Relaxed surfaces of Th2CoTc3Si4 (Ccce)

Miller indices refer to the conventional cell with roughly a = 5.9 Å, b = 9.8 Å, c = 11.9 Å. A slab's termination, or an adsorbate's site, needn't be the most stable one. Unless it was free, the lattice is the bulk crystal's, which may come from another functional.

A (010) slab (6 Co, 24 Si, 18 Tc and 12 Th atoms), relaxed in r2SCAN:
60
Lattice="5.9309 0 0 0 11.9622 0 0 0 30.1888" pbc="T T F"
Th 1.487 4.489 8.261
Th 4.443 7.474 8.261
Si 4.498 4.51 9.04
Si 1.433 7.452 9.04
Si 1.558 1.431 9.202
Si 4.373 10.531 9.202
Tc 0 0 10.215
Tc 0.006 2.984 10.226
Tc 3.034 2.967 10.209
Tc 2.965 5.981 10.243
Tc 2.897 8.995 10.209
Tc 5.925 8.978 10.226
Co 2.965 0 10.333
Co 0 5.981 10.257
Si 4.44 1.434 11.371
Si 1.478 4.468 11.408
Si 4.453 7.494 11.408
Si 1.491 10.528 11.371
Th 1.476 1.471 12.636
Th 4.455 10.491 12.636
Th 4.469 4.484 12.656
Th 1.462 7.478 12.656
Si 4.483 1.467 13.963
Si 1.533 4.541 13.982
Si 4.398 7.421 13.982
Si 1.448 10.495 13.963
Co 0 0 15.07
Tc 2.965 0 15.076
Tc 0.011 3 15.081
Tc 2.955 2.982 15.108
Tc 0 5.981 15.113
Co 2.965 5.981 15.119
Tc 2.976 8.981 15.108
Tc 5.92 8.963 15.081
Si 1.433 1.44 16.207
Si 4.413 4.514 16.226
Si 1.517 7.448 16.226
Si 4.498 10.522 16.207
Th 4.427 1.497 17.533
Th 1.504 10.465 17.533
Th 1.489 4.51 17.552
Th 4.442 7.452 17.552
Si 1.488 1.513 18.781
Si 4.457 4.547 18.818
Si 1.474 7.415 18.818
Si 4.443 10.449 18.781
Tc 0 0 19.946
Co 2.965 0 19.932
Co 0 5.981 19.856
Tc 2.96 2.997 19.962
Tc 5.862 3.014 19.979
Tc 2.965 5.981 19.973
Tc 0.069 8.948 19.979
Tc 2.971 8.965 19.962
Si 1.407 4.55 20.987
Si 4.524 7.413 20.987
Si 4.398 1.471 21.148
Si 1.533 10.491 21.148
Th 1.478 1.493 21.928
Th 4.453 10.47 21.928

A (010) slab (6 Co, 24 Si, 18 Tc and 12 Th atoms), relaxed in r2SCAN with the first 20 atoms held:
60
Lattice="5.9309 0 0 0 11.9622 0 0 0 28.8858" pbc="T T F"
Th 4.448 1.48 12.666
Th 1.483 4.501 12.666
Th 4.448 7.461 12.666
Th 1.483 10.482 12.666
Si 1.518 1.455 13.969
Si 4.483 4.526 13.969
Si 1.448 7.436 13.969
Si 4.413 10.508 13.969
Tc 0 0 15.094
Co 2.965 0 15.094
Tc 0 2.986 15.094
Tc 2.965 2.995 15.094
Co 0 5.981 15.094
Tc 2.965 5.981 15.094
Tc 0 8.976 15.094
Tc 2.965 8.967 15.094
Si 4.413 1.455 16.22
Si 1.448 4.526 16.22
Si 4.483 7.436 16.22
Si 1.518 10.508 16.22
Th 1.506 1.509 8.174
Th 4.472 4.472 8.174
Th 1.459 7.49 8.174
Th 4.424 10.453 8.174
Si 4.505 1.45 9.007
Si 1.539 4.531 9.007
Si 4.392 7.431 9.007
Si 1.426 10.512 9.007
Co 0 0 10.228
Tc 2.965 0 10.192
Tc 0.024 2.987 10.19
Tc 2.989 2.994 10.19
Tc 0 5.981 10.192
Co 2.965 5.981 10.228
Tc 2.941 8.968 10.19
Tc 5.907 8.975 10.19
Si 1.46 1.464 11.4
Si 4.426 4.517 11.4
Si 1.505 7.445 11.4
Si 4.47 10.498 11.4
Th 1.459 1.494 17.544
Th 4.425 4.487 17.544
Th 1.506 7.475 17.544
Th 4.471 10.468 17.544
Si 4.434 1.449 18.838
Si 1.469 4.532 18.838
Si 4.462 7.43 18.838
Si 1.497 10.513 18.838
Co 0 0 19.865
Co 2.965 5.981 19.865
Tc 2.965 0 20.023
Tc 2.898 2.989 19.955
Tc 5.864 2.992 19.955
Tc 0 5.981 20.023
Tc 0.067 8.97 19.955
Tc 3.033 8.973 19.955
Si 1.384 1.443 20.934
Si 4.349 4.538 20.934
Si 1.582 7.424 20.934
Si 4.547 10.519 20.934

A (021) slab (6 Co, 24 Si, 18 Tc and 12 Th atoms), relaxed in r2SCAN with the first 23 atoms held:
60
Lattice="5.9309 0 0 -2.9654 12.9103 0 0 0 29.0155" pbc="T T F"
Si 1.518 11.139 12.145
Th 1.483 7.827 12.206
Si 1.518 4.617 12.31
Tc 0 2.775 12.776
Tc 2.965 2.767 12.773
Si 1.448 0.925 13.239
Th -1.483 10.625 13.342
Si -1.518 7.313 13.404
Tc 0 5.542 13.899
Co 2.965 5.542 13.899
Si 4.413 3.771 14.395
Th 4.448 0.458 14.456
Si 1.448 10.159 14.559
Tc 0 8.308 15.022
Tc 2.965 8.317 15.026
Si 1.518 6.466 15.489
Th 1.483 3.257 15.592
Si -1.448 12.855 15.654
Co 0 11.084 16.149
Tc 2.965 11.084 16.149
Si -1.448 9.313 16.644
Th 4.448 6 16.706
Si 4.483 2.791 16.809
Si -1.416 6.246 7.968
Tc 0.229 4.59 8.335
Tc 2.867 4.533 8.368
Si 4.54 2.812 8.759
Si 1.414 9.072 8.992
Th 1.488 12.349 9.177
Tc 2.97 7.363 9.352
Co 0.016 7.312 9.467
Th 1.513 2.331 10.031
Si 1.493 5.631 10.027
Si -1.534 12.029 9.974
Tc -0.059 10.148 10.473
Tc 2.967 10.151 10.487
Th 4.462 5.074 11.03
Si -1.471 8.282 10.956
Si 4.505 1.802 11.153
Co 0.001 0.007 11.646
Tc 2.956 0.021 11.612
Tc 0.015 0.932 17.318
Tc 2.945 0.942 17.312
Si 1.438 11.991 17.731
Si 1.469 5.543 17.924
Th 1.441 8.819 17.951
Co 0.01 3.72 18.428
Tc 2.974 3.713 18.44
Th -1.51 11.52 18.917
Si 1.447 1.904 18.989
Si -1.529 8.323 18.98
Tc -0.028 6.489 19.568
Tc 3.011 6.487 19.625
Th 4.441 1.484 19.771
Si 4.494 4.603 20.099
Si 1.478 11.084 20.108
Co 2.89 9.295 20.342
Tc -0.091 9.323 20.534
Th 1.486 4.391 20.84
Si 1.486 7.638 21.047

A (132) slab (8 Co, 32 Si, 24 Tc and 16 Th atoms), relaxed in r2SCAN:
80
Lattice="10.1355 0 0 -0.2761 13.2437 0 0 0 24.6075" pbc="T T F"
Tc 7.534 0.561 7.919
Tc 4.94 3.912 7.875
Tc 9.735 10.577 7.903
Si 9.357 1.989 8.247
Si 6.799 5.398 8.234
Co 2.283 7.214 8.216
Si 4.053 8.645 8.206
Si 1.425 12.02 8.21
Si 0.391 8.414 8.644
Si 5.638 1.781 8.696
Th 2.444 1.975 8.69
Si 3.027 5.122 8.687
Th 9.96 5.236 8.696
Th 7.341 8.543 8.685
Th 4.714 11.864 8.693
Si 7.919 11.74 8.787
Tc 7.513 3.292 9.108
Tc 4.914 6.598 9.074
Tc 2.241 9.915 9.063
Co 9.791 13.195 9.124
Tc 0.062 2.728 10.348
Tc 4.945 9.36 10.326
Tc 2.333 12.671 10.311
Co 7.545 6.009 10.364
Si 9.339 7.463 10.745
Si 4.496 0.842 10.783
Si 1.927 4.233 10.827
Si 6.744 10.845 10.813
Th 7.673 0.759 10.89
Th 5.085 4.085 10.881
Th 2.485 7.362 10.926
Th -0.128 10.666 10.901
Si 0.724 0.589 11.252
Si 8.264 3.957 11.292
Si 5.71 7.198 11.265
Si 3.086 10.583 11.278
Tc 2.612 2.085 11.634
Tc 0.002 5.402 11.627
Co 4.919 12.03 11.616
Tc 7.527 8.716 11.655
Tc 5.196 1.488 12.974
Co 2.613 4.787 12.991
Tc 0.006 8.101 12.952
Tc 7.531 11.415 12.981
Si 4.447 6.234 13.329
Si 1.823 9.619 13.343
Si 9.404 12.859 13.316
Si 7.085 2.984 13.355
Th 0.135 2.814 13.718
Th 7.661 6.151 13.707
Th 5.048 9.455 13.682
Th 2.448 12.731 13.727
Si 3.312 2.731 13.824
Si 0.788 5.971 13.795
Si 5.606 12.584 13.781
Si 8.329 9.354 13.862
Co -0.012 10.808 14.244
Tc 7.747 0.845 14.26
Tc 5.199 4.146 14.297
Tc 2.588 7.457 14.281
Tc 0.296 0.281 15.499
Co 7.877 3.622 15.484
Tc 5.291 6.902 15.545
Tc 2.619 10.219 15.534
Si 9.749 5.076 15.821
Th 5.364 1.598 15.918
Si 2.171 1.792 15.912
Th 2.818 4.953 15.915
Th 0.192 8.274 15.923
Th 7.708 11.581 15.911
Si 4.505 11.694 15.921
Si 7.142 8.403 15.964
Si 8.587 1.584 16.361
Si 6.108 4.796 16.397
Si 3.48 8.172 16.402
Co 5.25 9.603 16.392
Si 0.734 11.419 16.374
Tc 0.274 3.012 16.688
Tc 7.933 6.239 16.705
Tc 2.593 12.905 16.732

A (130) slab (8 Co, 32 Si, 24 Tc and 16 Th atoms), relaxed in r2SCAN:
80
Lattice="10.1355 0 0 0 11.9622 0 0 0 26.1539" pbc="T T F"
Si 9.281 1.44 7.896
Si 9.114 7.527 7.869
Tc 7.492 3.019 8.194
Tc 7.381 9.145 8.173
Tc 7.541 11.804 8.218
Si 5.683 1.432 8.425
Co 7.439 6.095 8.41
Th 2.286 7.488 8.43
Si 5.631 7.485 8.423
Th 2.341 1.534 8.458
Si 1.939 4.537 9.187
Si 1.802 10.521 9.21
Tc 0.021 5.984 9.383
Tc 10.09 9.043 9.437
Co 10.113 0.001 9.522
Tc 0.017 3.01 9.46
Th 5.126 4.493 9.556
Th 5.075 10.47 9.624
Si 8.284 4.536 9.813
Si 8.306 10.503 9.984
Si 4.531 1.456 10.729
Si 4.407 7.431 10.659
Th 7.681 1.534 10.789
Tc 2.666 3.016 10.912
Co 2.584 5.986 10.947
Th 7.647 7.491 10.865
Tc 2.592 8.99 10.945
Tc 2.621 11.96 10.94
Si 0.749 1.498 11.191
Si 0.732 7.462 11.172
Si 7.098 4.537 12.101
Si 7.021 10.523 12.125
Th 0.146 4.521 12.305
Tc 5.188 5.956 12.34
Tc 5.206 8.979 12.35
Tc 5.213 3.016 12.396
Th 0.168 10.479 12.388
Co 5.207 11.952 12.387
Si 3.323 4.518 12.668
Si 3.414 10.512 12.701
Si 9.691 1.463 13.486
Si 9.6 7.431 13.453
Tc 7.827 0.025 13.814
Th 2.733 1.46 13.849
Tc 7.801 2.965 13.758
Co 7.808 5.991 13.766
Th 2.711 7.464 13.766
Tc 7.808 8.965 13.804
Si 5.993 7.421 14.029
Si 5.917 1.444 14.053
Si 2.13 4.483 14.963
Si 2.147 10.481 14.982
Tc 0.213 2.965 15.242
Tc 0.258 5.983 15.213
Tc 0.286 8.953 15.209
Co 0.295 11.957 15.207
Th 5.368 10.452 15.289
Th 5.333 4.447 15.365
Si 8.483 4.525 15.425
Si 8.608 10.512 15.495
Si 4.708 7.441 16.17
Si 4.731 1.445 16.341
Th 7.939 7.473 16.53
Th 7.888 1.488 16.598
Co 2.901 5.98 16.632
Tc 2.862 2.971 16.694
Tc 2.924 8.9 16.717
Tc 2.858 11.959 16.771
Si 1.077 7.422 16.944
Si 0.94 1.444 16.967
Th 0.538 4.447 17.696
Si 7.332 4.549 17.728
Th 0.593 10.456 17.724
Si 7.383 10.458 17.731
Co 5.575 11.848 17.743
Tc 5.473 6.139 17.936
Tc 5.522 2.962 17.96
Tc 5.634 8.798 17.981
Si 3.733 4.541 18.258
Si 3.901 10.417 18.285
